Relaxed structures from a DFT study of these cases:
- a 2-atom Ag cluster on TiN(111), with a full layer of F in the places of the next N
- a single Ag adatom on TiN(111), with a full layer of F in the places of the next N
- a 3-atom Ag cluster on TiN(111), with a full layer of F in the places of the next N
- a 4-atom Ag cluster on TiN(111), with a full layer of F in the places of the next N
- a 5-atom Ag cluster on TiN(111), with a full layer of F in the places of the next N
- a 6-atom Ag cluster on TiN(111), with a full layer of F in the places of the next N

They can include metastable forms and reference structures, such as a clean host or a free molecule. Learned potentials proposed many of the starting structures, and made any amorphous part.

A slab (Ag4F12N36O12Ti48), relaxed in RPBE with the first 48 atoms held:
112
Lattice="10.3475 0 0 -5.1737 8.9612 0 0 0 27.9" pbc="T T F"
O 1.725 0 2
O 6.898 0 2
O -0.862 1.494 2
O 4.311 1.494 2
O 1.725 2.987 2
O 6.898 2.987 2
O -0.862 4.481 2
O 4.311 4.481 2
O -3.449 5.974 2
O 1.725 5.974 2
O -0.862 7.468 2
O 4.311 7.468 2
Ti 3.449 0 2.95
Ti 8.623 0 2.95
Ti 0.862 1.494 2.95
Ti 6.036 1.494 2.95
Ti -1.725 2.987 2.95
Ti 3.449 2.987 2.95
Ti 0.862 4.481 2.95
Ti 6.036 4.481 2.95
Ti -1.725 5.974 2.95
Ti 3.449 5.974 2.95
Ti -4.312 7.468 2.95
Ti 0.862 7.468 2.95
N 0 0 4.17
N 5.174 0 4.17
N 2.587 1.494 4.17
N 7.761 1.494 4.17
N 0 2.987 4.17
N 5.174 2.987 4.17
N -2.587 4.481 4.17
N 2.587 4.481 4.17
N 0 5.974 4.17
N 5.174 5.974 4.17
N -2.587 7.468 4.17
N 2.587 7.468 4.17
Ti 1.725 0 5.389
Ti 6.898 0 5.389
Ti -0.862 1.494 5.389
Ti 4.311 1.494 5.389
Ti 1.725 2.987 5.389
Ti 6.898 2.987 5.389
Ti -0.862 4.481 5.389
Ti 4.311 4.481 5.389
Ti -3.449 5.974 5.389
Ti 1.725 5.974 5.389
Ti -0.862 7.468 5.389
Ti 4.311 7.468 5.389
N 8.622 0.002 6.657
N 0.862 1.493 6.666
N 6.039 1.493 6.658
N 3.448 2.989 6.657
N 8.621 2.985 6.658
N 0.865 4.481 6.658
N 6.036 4.48 6.666
N -1.726 5.976 6.657
N 3.447 5.971 6.659
N -4.31 7.468 6.658
N 0.862 7.467 6.666
N -1.726 8.959 6.659
Ti 5.169 0.007 7.925
Ti 2.596 1.496 7.924
Ti 7.762 1.491 7.926
Ti -0.005 2.995 7.918
Ti 5.167 2.979 7.92
Ti -2.578 4.482 7.926
Ti 2.587 4.477 7.928
Ti -0.007 5.966 7.924
Ti 5.169 5.982 7.923
Ti -2.586 7.466 7.922
Ti 2.597 7.47 7.92
Ti 5.167 8.954 7.925
N 4.311 1.494 9.119
N -0.863 4.482 9.118
N 4.311 7.468 9.118
N 6.903 0.008 9.172
N 9.476 1.491 9.173
N 1.73 2.994 9.171
N 6.904 2.98 9.178
N 4.302 4.48 9.172
N -3.445 5.981 9.171
N 1.726 5.964 9.178
N -0.871 7.467 9.172
N -3.447 8.955 9.177
Ti 3.473 0.035 10.272
Ti 0.859 1.502 10.268
Ti 5.99 1.491 10.273
Ti 3.473 2.95 10.273
Ti -1.695 3.023 10.271
Ti 0.815 4.471 10.274
Ti 6.031 4.484 10.27
Ti -1.704 5.94 10.272
Ti 3.474 6.013 10.273
Ti 0.862 7.472 10.269
Ti 5.992 7.46 10.272
Ti 3.467 8.919 10.275
F 7.764 1.496 11.529
F 2.583 4.479 11.528
F -2.588 7.468 11.528
F 0.009 0.012 11.59
F 2.572 1.493 11.595
F 0.002 2.97 11.634
F 5.179 2.995 11.596
F 7.751 4.478 11.59
F 0.008 5.98 11.593
F 5.178 5.963 11.602
F 2.572 7.464 11.596
F 0.004 8.949 11.597
Ag -0.645 2.494 14.911
Ag 7.638 4.161 15.847
Ag 4.905 8.857 15.899
Ag 7.926 1.503 16.607

A slab (Ag4F12N36O12Ti48), relaxed in PBEsol with the first 48 atoms held:
112
Lattice="10.3475 0 0 -5.1737 8.9612 0 0 0 27.9" pbc="T T F"
O 1.725 0 2
O 6.898 0 2
O -0.862 1.494 2
O 4.311 1.494 2
O 1.725 2.987 2
O 6.898 2.987 2
O -0.862 4.481 2
O 4.311 4.481 2
O -3.449 5.974 2
O 1.725 5.974 2
O -0.862 7.468 2
O 4.311 7.468 2
Ti 3.449 0 2.95
Ti 8.623 0 2.95
Ti 0.862 1.494 2.95
Ti 6.036 1.494 2.95
Ti -1.725 2.987 2.95
Ti 3.449 2.987 2.95
Ti 0.862 4.481 2.95
Ti 6.036 4.481 2.95
Ti -1.725 5.974 2.95
Ti 3.449 5.974 2.95
Ti -4.312 7.468 2.95
Ti 0.862 7.468 2.95
N 0 0 4.17
N 5.174 0 4.17
N 2.587 1.494 4.17
N 7.761 1.494 4.17
N 0 2.987 4.17
N 5.174 2.987 4.17
N -2.587 4.481 4.17
N 2.587 4.481 4.17
N 0 5.974 4.17
N 5.174 5.974 4.17
N -2.587 7.468 4.17
N 2.587 7.468 4.17
Ti 1.725 0 5.389
Ti 6.898 0 5.389
Ti -0.862 1.494 5.389
Ti 4.311 1.494 5.389
Ti 1.725 2.987 5.389
Ti 6.898 2.987 5.389
Ti -0.862 4.481 5.389
Ti 4.311 4.481 5.389
Ti -3.449 5.974 5.389
Ti 1.725 5.974 5.389
Ti -0.862 7.468 5.389
Ti 4.311 7.468 5.389
N 3.449 0 6.612
N 8.622 -0.001 6.612
N 0.862 1.494 6.613
N 6.036 1.493 6.612
N -1.725 2.987 6.612
N 3.45 2.987 6.612
N 0.862 4.481 6.612
N 6.036 4.481 6.612
N -1.725 5.975 6.612
N 3.449 5.974 6.612
N -4.312 7.468 6.612
N 0.862 7.468 6.612
Ti 5.173 0 7.85
Ti 10.346 0 7.849
Ti 2.587 1.494 7.849
Ti 7.761 1.493 7.85
Ti 0 2.988 7.85
Ti 5.175 2.987 7.849
Ti -2.586 4.481 7.849
Ti 2.586 4.479 7.849
Ti -0.001 5.973 7.849
Ti 5.173 5.974 7.849
Ti -2.588 7.469 7.849
Ti 2.587 7.467 7.85
N 6.896 2.987 9.048
N -3.449 5.974 9.05
N 1.724 5.974 9.049
N -3.449 8.96 9.049
N 6.898 0 9.05
N -0.862 1.494 9.054
N 4.312 1.494 9.051
N 1.723 2.988 9.052
N -0.862 4.481 9.052
N 4.311 4.48 9.052
N -0.863 7.468 9.052
N 4.312 7.468 9.05
Ti 3.449 0.002 10.126
Ti 0.869 1.485 10.12
Ti 6.035 1.492 10.125
Ti 3.448 2.985 10.124
Ti 8.612 2.99 10.118
Ti 0.866 4.489 10.121
Ti 6.036 4.482 10.125
Ti -1.725 5.973 10.126
Ti 3.449 5.976 10.125
Ti 0.863 7.468 10.125
Ti 6.036 7.465 10.125
Ti 3.448 8.959 10.125
F 0.001 0.003 11.379
F 5.173 -0.001 11.378
F 2.584 1.496 11.382
F 7.768 1.498 11.383
F -0.003 2.982 11.426
F 5.172 2.987 11.376
F -2.587 4.479 11.382
F 2.583 4.479 11.38
F 0.001 5.971 11.381
F 5.173 5.973 11.378
F -2.587 7.467 11.378
F 2.586 7.467 11.379
Ag -0.484 2.633 13.791
Ag 0.347 0.377 14.997
Ag -2.011 4.443 15.057
Ag -1.168 2.197 16.225

A slab (Ag4F12N36O12Ti48), relaxed in RPBE with the first 48 atoms held:
112
Lattice="10.3475 0 0 -5.1737 8.9612 0 0 0 27.9" pbc="T T F"
O 1.725 0 2
O 6.898 0 2
O -0.862 1.494 2
O 4.311 1.494 2
O 1.725 2.987 2
O 6.898 2.987 2
O -0.862 4.481 2
O 4.311 4.481 2
O -3.449 5.974 2
O 1.725 5.974 2
O -0.862 7.468 2
O 4.311 7.468 2
Ti 3.449 0 2.95
Ti 8.623 0 2.95
Ti 0.862 1.494 2.95
Ti 6.036 1.494 2.95
Ti -1.725 2.987 2.95
Ti 3.449 2.987 2.95
Ti 0.862 4.481 2.95
Ti 6.036 4.481 2.95
Ti -1.725 5.974 2.95
Ti 3.449 5.974 2.95
Ti -4.312 7.468 2.95
Ti 0.862 7.468 2.95
N 0 0 4.17
N 5.174 0 4.17
N 2.587 1.494 4.17
N 7.761 1.494 4.17
N 0 2.987 4.17
N 5.174 2.987 4.17
N -2.587 4.481 4.17
N 2.587 4.481 4.17
N 0 5.974 4.17
N 5.174 5.974 4.17
N -2.587 7.468 4.17
N 2.587 7.468 4.17
Ti 1.725 0 5.389
Ti 6.898 0 5.389
Ti -0.862 1.494 5.389
Ti 4.311 1.494 5.389
Ti 1.725 2.987 5.389
Ti 6.898 2.987 5.389
Ti -0.862 4.481 5.389
Ti 4.311 4.481 5.389
Ti -3.449 5.974 5.389
Ti 1.725 5.974 5.389
Ti -0.862 7.468 5.389
Ti 4.311 7.468 5.389
N 3.452 0.001 6.658
N 8.623 0.001 6.664
N 0.862 1.496 6.657
N 6.036 1.493 6.657
N -1.722 2.988 6.658
N 3.45 2.988 6.665
N 0.862 4.479 6.657
N 6.036 4.483 6.658
N -1.724 5.975 6.664
N 3.452 5.974 6.658
N 0.862 7.47 6.657
N 6.035 7.466 6.657
Ti 0.01 0 7.922
Ti 5.176 0.002 7.925
Ti 2.583 1.488 7.923
Ti 7.756 1.502 7.924
Ti 0.003 2.989 7.923
Ti 5.185 2.987 7.921
Ti 2.583 4.488 7.924
Ti 7.757 4.475 7.923
Ti 0.01 5.974 7.923
Ti 5.176 5.976 7.927
Ti -2.591 7.476 7.92
Ti 2.583 7.461 7.92
N 1.725 0 9.121
N 6.899 2.989 9.122
N 1.726 5.974 9.121
N 6.892 0.002 9.169
N -0.857 1.499 9.172
N 4.316 1.489 9.17
N 1.718 2.987 9.17
N -0.857 4.475 9.169
N 4.316 4.488 9.174
N 6.892 5.977 9.171
N -0.855 7.475 9.171
N 4.318 7.463 9.17
Ti 3.41 0.002 10.268
Ti 0.885 1.461 10.27
Ti 6.056 1.529 10.269
Ti 3.449 2.986 10.269
Ti 8.585 2.99 10.267
Ti 6.058 4.45 10.272
Ti 0.884 4.514 10.27
Ti -1.724 5.974 10.266
Ti 3.41 5.98 10.27
Ti 0.889 7.436 10.268
Ti -4.29 7.503 10.271
Ti 3.447 8.959 10.268
F 0.003 2.989 11.531
F 5.173 5.978 11.536
F 0.002 8.96 11.531
F 10.337 0.002 11.589
F 2.595 1.502 11.593
F 7.768 1.488 11.59
F 5.166 2.989 11.593
F -2.579 4.49 11.591
F 2.594 4.478 11.594
F -0.005 5.978 11.594
F -2.578 7.461 11.587
F 2.59 7.473 11.619
Ag 3.007 7.402 14.913
Ag 7.655 1.059 15.78
Ag 4.936 5.776 16.09
Ag 4.353 8.334 16.989

A slab (Ag4F12N36O12Ti48), relaxed in PBEsol with the first 48 atoms held:
112
Lattice="10.3475 0 0 -5.1737 8.9612 0 0 0 27.9" pbc="T T F"
O 1.725 0 2
O 6.898 0 2
O -0.862 1.494 2
O 4.311 1.494 2
O 1.725 2.987 2
O 6.898 2.987 2
O -0.862 4.481 2
O 4.311 4.481 2
O -3.449 5.974 2
O 1.725 5.974 2
O -0.862 7.468 2
O 4.311 7.468 2
Ti 3.449 0 2.95
Ti 8.623 0 2.95
Ti 0.862 1.494 2.95
Ti 6.036 1.494 2.95
Ti -1.725 2.987 2.95
Ti 3.449 2.987 2.95
Ti 0.862 4.481 2.95
Ti 6.036 4.481 2.95
Ti -1.725 5.974 2.95
Ti 3.449 5.974 2.95
Ti -4.312 7.468 2.95
Ti 0.862 7.468 2.95
N 0 0 4.17
N 5.174 0 4.17
N 2.587 1.494 4.17
N 7.761 1.494 4.17
N 0 2.987 4.17
N 5.174 2.987 4.17
N -2.587 4.481 4.17
N 2.587 4.481 4.17
N 0 5.974 4.17
N 5.174 5.974 4.17
N -2.587 7.468 4.17
N 2.587 7.468 4.17
Ti 1.725 0 5.389
Ti 6.898 0 5.389
Ti -0.862 1.494 5.389
Ti 4.311 1.494 5.389
Ti 1.725 2.987 5.389
Ti 6.898 2.987 5.389
Ti -0.862 4.481 5.389
Ti 4.311 4.481 5.389
Ti -3.449 5.974 5.389
Ti 1.725 5.974 5.389
Ti -0.862 7.468 5.389
Ti 4.311 7.468 5.389
N 3.45 0.001 6.612
N 8.623 0 6.612
N 0.863 1.494 6.612
N 6.036 1.494 6.612
N -1.724 2.988 6.612
N 3.449 2.987 6.612
N 0.862 4.481 6.613
N 6.037 4.481 6.612
N -1.724 5.974 6.612
N 3.449 5.975 6.612
N -4.31 7.468 6.613
N 0.863 7.468 6.613
Ti 5.174 0.001 7.849
Ti 10.345 0 7.849
Ti 2.589 1.495 7.85
Ti 7.761 1.493 7.849
Ti 0 2.987 7.849
Ti 5.172 2.988 7.849
Ti -2.585 4.482 7.849
Ti 2.588 4.481 7.849
Ti -0.001 5.974 7.85
Ti 5.174 5.975 7.849
Ti -2.583 7.467 7.85
Ti 2.589 7.469 7.851
N -0.861 1.496 9.045
N 4.314 4.479 9.046
N -0.862 7.468 9.046
N 1.725 0.001 9.051
N 6.898 -0.001 9.051
N 4.313 1.494 9.053
N 1.725 2.987 9.051
N 6.899 2.987 9.05
N -0.862 4.481 9.052
N -3.449 5.974 9.051
N 1.726 5.976 9.054
N 4.311 7.468 9.056
Ti 8.627 0.015 10.116
Ti 0.861 1.496 10.125
Ti 6.038 1.493 10.127
Ti -1.724 2.986 10.125
Ti 3.45 2.989 10.125
Ti 0.862 4.48 10.126
Ti 6.037 4.479 10.124
Ti -1.723 5.976 10.125
Ti 3.457 5.959 10.119
Ti -4.309 7.468 10.125
Ti 0.848 7.469 10.12
Ti -1.723 8.96 10.126
F 2.588 1.494 11.375
F 7.763 1.49 11.383
F 0.002 2.99 11.38
F 5.175 2.987 11.38
F -2.584 4.483 11.376
F 2.586 4.484 11.383
F 0.004 5.977 11.382
F 5.172 5.975 11.381
F -2.585 7.468 11.379
F 2.595 7.465 11.417
F 0.003 8.959 11.383
F 5.165 8.959 11.383
Ag 3.111 7.63 13.778
Ag 7.211 0.81 14.995
Ag 4.68 5.888 15.074
Ag 3.613 8.034 16.26

A slab (Ag5F12N36O12Ti48, net moment 0.8 μB), relaxed in r2SCAN+rVV10 with the first 48 atoms held:
113
Lattice="10.3475 0 0 -5.1737 8.9612 0 0 0 27.9" pbc="T T F"
O 1.725 0 2
O 6.898 0 2
O -0.862 1.494 2
O 4.311 1.494 2
O 1.725 2.987 2
O 6.898 2.987 2
O -0.862 4.481 2
O 4.311 4.481 2
O -3.449 5.974 2
O 1.725 5.974 2
O -0.862 7.468 2
O 4.311 7.468 2
Ti 3.449 0 2.95
Ti 8.623 0 2.95
Ti 0.862 1.494 2.95
Ti 6.036 1.494 2.95
Ti -1.725 2.987 2.95
Ti 3.449 2.987 2.95
Ti 0.862 4.481 2.95
Ti 6.036 4.481 2.95
Ti -1.725 5.974 2.95
Ti 3.449 5.974 2.95
Ti -4.312 7.468 2.95
Ti 0.862 7.468 2.95
N 0 0 4.17
N 5.174 0 4.17
N 2.587 1.494 4.17
N 7.761 1.494 4.17
N 0 2.987 4.17
N 5.174 2.987 4.17
N -2.587 4.481 4.17
N 2.587 4.481 4.17
N 0 5.974 4.17
N 5.174 5.974 4.17
N -2.587 7.468 4.17
N 2.587 7.468 4.17
Ti 1.725 0 5.389
Ti 6.898 0 5.389
Ti -0.862 1.494 5.389
Ti 4.311 1.494 5.389
Ti 1.725 2.987 5.389
Ti 6.898 2.987 5.389
Ti -0.862 4.481 5.389
Ti 4.311 4.481 5.389
Ti -3.449 5.974 5.389
Ti 1.725 5.974 5.389
Ti -0.862 7.468 5.389
Ti 4.311 7.468 5.389
N 3.448 0.003 6.623
N 8.622 -0.001 6.622
N 0.866 1.495 6.624
N 6.037 1.495 6.632
N -1.725 2.99 6.624
N 3.448 2.986 6.622
N 0.863 4.482 6.632
N 6.039 4.481 6.624
N -1.726 5.973 6.622
N 3.448 5.977 6.623
N -4.311 7.469 6.632
N 0.866 7.469 6.624
Ti -0.006 0.009 7.873
Ti 2.59 1.497 7.871
Ti 7.771 1.493 7.874
Ti -0.005 2.98 7.873
Ti 5.167 2.995 7.872
Ti -2.584 4.483 7.87
Ti 2.598 4.48 7.872
Ti -0.007 5.983 7.871
Ti 5.169 5.967 7.87
Ti -2.577 7.468 7.873
Ti 2.589 7.471 7.87
Ti -0.006 8.954 7.871
N -0.862 1.494 9.045
N 4.311 4.477 9.041
N -0.864 7.47 9.042
N 1.73 0.008 9.1
N 4.299 1.495 9.094
N 1.731 2.98 9.097
N 6.903 2.996 9.101
N -0.871 4.485 9.093
N -3.443 5.967 9.096
N 1.73 5.984 9.098
N 4.303 7.467 9.093
N 1.73 8.953 9.098
Ti 8.651 0.034 10.17
Ti 0.818 1.496 10.176
Ti 6.029 1.491 10.165
Ti -1.695 2.955 10.172
Ti 3.471 3.023 10.177
Ti 0.86 4.481 10.168
Ti 5.988 4.488 10.171
Ti 3.479 5.934 10.17
Ti -1.7 6.015 10.171
Ti 0.814 7.469 10.172
Ti 6.031 7.465 10.172
Ti -1.7 8.927 10.176
F 2.589 1.495 11.381
F 7.747 1.493 11.423
F -2.591 4.494 11.375
F 2.574 4.487 11.446
F -2.6 7.47 11.443
F 2.586 7.455 11.37
F 5.179 0.012 11.471
F 0.018 3.004 11.455
F 5.188 2.981 11.462
F 0.006 5.96 11.457
F 5.177 5.987 11.461
F -5.163 8.954 11.451
Ag 6.266 0.243 14.097
Ag 6.632 2.955 14.078
Ag -1.226 3.909 14.093
Ag 3.222 7.61 14.216
Ag 8.752 1.284 14.334

A slab (Ag5F12N36O12Ti48, net moment 0.9 μB), relaxed in r2SCAN+rVV10 with the first 48 atoms held:
113
Lattice="10.3475 0 0 -5.1737 8.9612 0 0 0 27.9" pbc="T T F"
O 1.725 0 2
O 6.898 0 2
O -0.862 1.494 2
O 4.311 1.494 2
O 1.725 2.987 2
O 6.898 2.987 2
O -0.862 4.481 2
O 4.311 4.481 2
O -3.449 5.974 2
O 1.725 5.974 2
O -0.862 7.468 2
O 4.311 7.468 2
Ti 3.449 0 2.95
Ti 8.623 0 2.95
Ti 0.862 1.494 2.95
Ti 6.036 1.494 2.95
Ti -1.725 2.987 2.95
Ti 3.449 2.987 2.95
Ti 0.862 4.481 2.95
Ti 6.036 4.481 2.95
Ti -1.725 5.974 2.95
Ti 3.449 5.974 2.95
Ti -4.312 7.468 2.95
Ti 0.862 7.468 2.95
N 0 0 4.17
N 5.174 0 4.17
N 2.587 1.494 4.17
N 7.761 1.494 4.17
N 0 2.987 4.17
N 5.174 2.987 4.17
N -2.587 4.481 4.17
N 2.587 4.481 4.17
N 0 5.974 4.17
N 5.174 5.974 4.17
N -2.587 7.468 4.17
N 2.587 7.468 4.17
Ti 1.725 0 5.389
Ti 6.898 0 5.389
Ti -0.862 1.494 5.389
Ti 4.311 1.494 5.389
Ti 1.725 2.987 5.389
Ti 6.898 2.987 5.389
Ti -0.862 4.481 5.389
Ti 4.311 4.481 5.389
Ti -3.449 5.974 5.389
Ti 1.725 5.974 5.389
Ti -0.862 7.468 5.389
Ti 4.311 7.468 5.389
N 3.449 0 6.622
N 8.622 0.003 6.624
N 0.863 1.495 6.63
N 6.038 1.495 6.624
N -1.725 2.986 6.622
N 3.449 2.99 6.624
N 0.865 4.481 6.623
N 6.037 4.482 6.63
N -1.725 5.977 6.624
N 3.449 5.973 6.622
N -4.309 7.468 6.623
N 0.863 7.469 6.63
Ti 5.169 0.007 7.874
Ti 2.595 1.494 7.872
Ti 7.761 1.496 7.871
Ti -0.004 2.994 7.873
Ti 5.17 2.981 7.873
Ti -2.578 4.48 7.871
Ti 2.588 4.484 7.872
Ti -0.003 5.968 7.871
Ti 5.169 5.981 7.872
Ti -2.585 7.47 7.871
Ti 2.595 7.467 7.873
Ti 5.17 8.955 7.871
N 4.308 7.466 9.05
N 6.903 0.008 9.097
N 4.311 1.494 9.054
N 9.478 1.495 9.092
N 1.729 2.993 9.095
N 6.905 2.984 9.092
N -0.86 4.481 9.052
N 4.304 4.482 9.093
N -3.444 5.983 9.094
N 1.731 5.967 9.092
N -0.87 7.469 9.094
N -3.447 8.955 9.09
Ti 3.461 0.032 10.168
Ti 0.861 1.49 10.172
Ti 6.003 1.501 10.171
Ti -1.706 3.019 10.17
Ti 3.468 2.96 10.174
Ti 0.831 4.482 10.172
Ti 6.036 4.482 10.167
Ti -1.705 5.942 10.171
Ti 3.467 6.002 10.175
Ti 0.863 7.462 10.165
Ti 5.995 7.472 10.168
Ti 3.474 8.934 10.169
F 2.58 1.497 11.446
F 7.773 1.497 11.387
F 0.007 2.981 11.44
F 2.587 4.483 11.392
F 5.185 5.969 11.445
F -2.599 7.463 11.379
F 0.002 8.951 11.421
F 0.006 0.007 11.453
F 5.179 3.01 11.45
F 7.748 4.479 11.45
F 0.01 5.978 11.46
F 2.579 7.476 11.455
Ag 6.388 2.349 14.099
Ag -0.177 6.878 14.132
Ag 1.842 8.72 14.086
Ag 4.436 0.554 14.339
Ag -2.7 7.714 14.268

A slab (Ag5F12N36O12Ti48, net moment 0.7 μB), relaxed in r2SCAN+rVV10 with the first 48 atoms held:
113
Lattice="10.3475 0 0 -5.1737 8.9612 0 0 0 27.9" pbc="T T F"
O 1.725 0 2
O 6.898 0 2
O -0.862 1.494 2
O 4.311 1.494 2
O 1.725 2.987 2
O 6.898 2.987 2
O -0.862 4.481 2
O 4.311 4.481 2
O -3.449 5.974 2
O 1.725 5.974 2
O -0.862 7.468 2
O 4.311 7.468 2
Ti 3.449 0 2.95
Ti 8.623 0 2.95
Ti 0.862 1.494 2.95
Ti 6.036 1.494 2.95
Ti -1.725 2.987 2.95
Ti 3.449 2.987 2.95
Ti 0.862 4.481 2.95
Ti 6.036 4.481 2.95
Ti -1.725 5.974 2.95
Ti 3.449 5.974 2.95
Ti -4.312 7.468 2.95
Ti 0.862 7.468 2.95
N 0 0 4.17
N 5.174 0 4.17
N 2.587 1.494 4.17
N 7.761 1.494 4.17
N 0 2.987 4.17
N 5.174 2.987 4.17
N -2.587 4.481 4.17
N 2.587 4.481 4.17
N 0 5.974 4.17
N 5.174 5.974 4.17
N -2.587 7.468 4.17
N 2.587 7.468 4.17
Ti 1.725 0 5.389
Ti 6.898 0 5.389
Ti -0.862 1.494 5.389
Ti 4.311 1.494 5.389
Ti 1.725 2.987 5.389
Ti 6.898 2.987 5.389
Ti -0.862 4.481 5.389
Ti 4.311 4.481 5.389
Ti -3.449 5.974 5.389
Ti 1.725 5.974 5.389
Ti -0.862 7.468 5.389
Ti 4.311 7.468 5.389
N 3.449 0.001 6.626
N 8.624 0 6.623
N 0.863 1.493 6.624
N 6.035 1.495 6.626
N -1.724 2.988 6.626
N 3.45 2.988 6.623
N 0.862 4.482 6.625
N 6.036 4.48 6.623
N -1.724 5.974 6.623
N 3.449 5.976 6.626
N -4.311 7.47 6.626
N 0.863 7.468 6.624
Ti -0.001 0.003 7.872
Ti 2.587 1.499 7.873
Ti 7.762 1.49 7.872
Ti 0.002 2.986 7.873
Ti 5.171 2.99 7.873
Ti -2.587 4.484 7.872
Ti 2.589 4.479 7.872
Ti -0.003 5.978 7.872
Ti 5.176 5.972 7.872
Ti -2.584 7.464 7.874
Ti 2.585 7.473 7.873
Ti 0.001 8.96 7.874
N 1.723 0.002 9.092
N -0.86 1.492 9.077
N 4.309 1.499 9.092
N 1.728 2.984 9.07
N 6.896 2.99 9.092
N -0.863 4.485 9.089
N 4.313 4.478 9.078
N -3.446 5.975 9.07
N 1.723 5.977 9.092
N -0.863 7.464 9.081
N 4.311 7.471 9.088
N 1.727 8.96 9.072
Ti 8.618 0.01 10.167
Ti 0.858 1.508 10.171
Ti 6.044 1.481 10.162
Ti -1.716 2.98 10.168
Ti 3.434 2.998 10.17
Ti 0.87 4.461 10.162
Ti 6.034 4.503 10.162
Ti -1.738 5.981 10.17
Ti 3.459 5.965 10.168
Ti 0.86 7.482 10.162
Ti 6.04 7.454 10.171
Ti -1.723 8.954 10.169
F 0.002 -0.001 11.413
F 2.592 1.492 11.423
F 7.759 1.496 11.438
F -0.001 2.996 11.443
F 5.182 3.002 11.44
F 2.576 4.493 11.45
F 7.753 4.472 11.434
F 0.008 5.959 11.441
F 5.172 5.973 11.444
F -2.585 7.472 11.437
F 2.589 7.469 11.422
F 5.175 0.005 11.466
Ag 1.036 6.282 13.849
Ag 6.109 0.004 13.881
Ag 6.195 2.687 13.858
Ag 7.119 1.374 15.958
Ag 1.953 7.593 15.953

A slab (Ag5F12N36O12Ti48, net moment 0.9 μB), relaxed in r2SCAN+rVV10 with the first 48 atoms held:
113
Lattice="10.3475 0 0 -5.1737 8.9612 0 0 0 27.9" pbc="T T F"
O 1.725 0 2
O 6.898 0 2
O -0.862 1.494 2
O 4.311 1.494 2
O 1.725 2.987 2
O 6.898 2.987 2
O -0.862 4.481 2
O 4.311 4.481 2
O -3.449 5.974 2
O 1.725 5.974 2
O -0.862 7.468 2
O 4.311 7.468 2
Ti 3.449 0 2.95
Ti 8.623 0 2.95
Ti 0.862 1.494 2.95
Ti 6.036 1.494 2.95
Ti -1.725 2.987 2.95
Ti 3.449 2.987 2.95
Ti 0.862 4.481 2.95
Ti 6.036 4.481 2.95
Ti -1.725 5.974 2.95
Ti 3.449 5.974 2.95
Ti -4.312 7.468 2.95
Ti 0.862 7.468 2.95
N 0 0 4.17
N 5.174 0 4.17
N 2.587 1.494 4.17
N 7.761 1.494 4.17
N 0 2.987 4.17
N 5.174 2.987 4.17
N -2.587 4.481 4.17
N 2.587 4.481 4.17
N 0 5.974 4.17
N 5.174 5.974 4.17
N -2.587 7.468 4.17
N 2.587 7.468 4.17
Ti 1.725 0 5.389
Ti 6.898 0 5.389
Ti -0.862 1.494 5.389
Ti 4.311 1.494 5.389
Ti 1.725 2.987 5.389
Ti 6.898 2.987 5.389
Ti -0.862 4.481 5.389
Ti 4.311 4.481 5.389
Ti -3.449 5.974 5.389
Ti 1.725 5.974 5.389
Ti -0.862 7.468 5.389
Ti 4.311 7.468 5.389
N 3.45 -0.001 6.625
N 8.624 0 6.625
N 0.862 1.493 6.625
N 6.036 1.494 6.623
N -1.724 2.987 6.625
N 3.45 2.988 6.625
N 0.863 4.48 6.623
N 6.035 4.481 6.625
N -1.725 5.975 6.625
N 3.45 5.973 6.625
N -4.311 7.468 6.623
N 0.862 7.468 6.625
Ti 5.175 0.003 7.876
Ti 2.587 1.493 7.872
Ti 7.758 1.494 7.872
Ti 0.001 2.99 7.873
Ti 5.176 2.985 7.873
Ti -2.587 4.48 7.875
Ti 2.585 4.481 7.876
Ti 0.002 5.972 7.871
Ti 5.175 5.978 7.873
Ti -2.59 7.469 7.873
Ti 2.587 7.467 7.874
Ti -5.173 8.958 7.876
N 1.725 -0.001 9.079
N -0.862 1.493 9.09
N 4.316 1.495 9.077
N 1.723 2.992 9.08
N 6.898 2.985 9.078
N -0.862 4.478 9.074
N 4.31 4.481 9.093
N -3.449 5.977 9.082
N 1.722 5.971 9.078
N -0.862 7.47 9.09
N 4.313 7.468 9.08
N 1.724 8.96 9.079
Ti 3.446 0.015 10.168
Ti 0.876 1.496 10.167
Ti 6.04 1.491 10.166
Ti 3.443 2.971 10.168
Ti 8.618 2.993 10.17
Ti 0.852 4.484 10.168
Ti 6.046 4.478 10.165
Ti -1.721 5.964 10.163
Ti 3.441 5.987 10.167
Ti -4.313 7.47 10.168
Ti 0.872 7.463 10.172
Ti 3.442 8.952 10.171
F -0.003 0.015 11.428
F 7.76 1.497 11.429
F -0.001 2.984 11.425
F 5.182 2.977 11.422
F -2.581 4.481 11.444
F 2.576 4.478 11.421
F -0.005 5.975 11.432
F 5.166 5.973 11.41
F -2.57 7.467 11.415
F 2.59 7.467 11.444
F 0 8.959 11.421
F 2.582 1.493 11.454
Ag -4.112 8.427 14.133
Ag 5.946 3.78 14.172
Ag 3.287 3.982 14.224
Ag -2.895 6.055 14.155
Ag 4.759 6.209 14.327
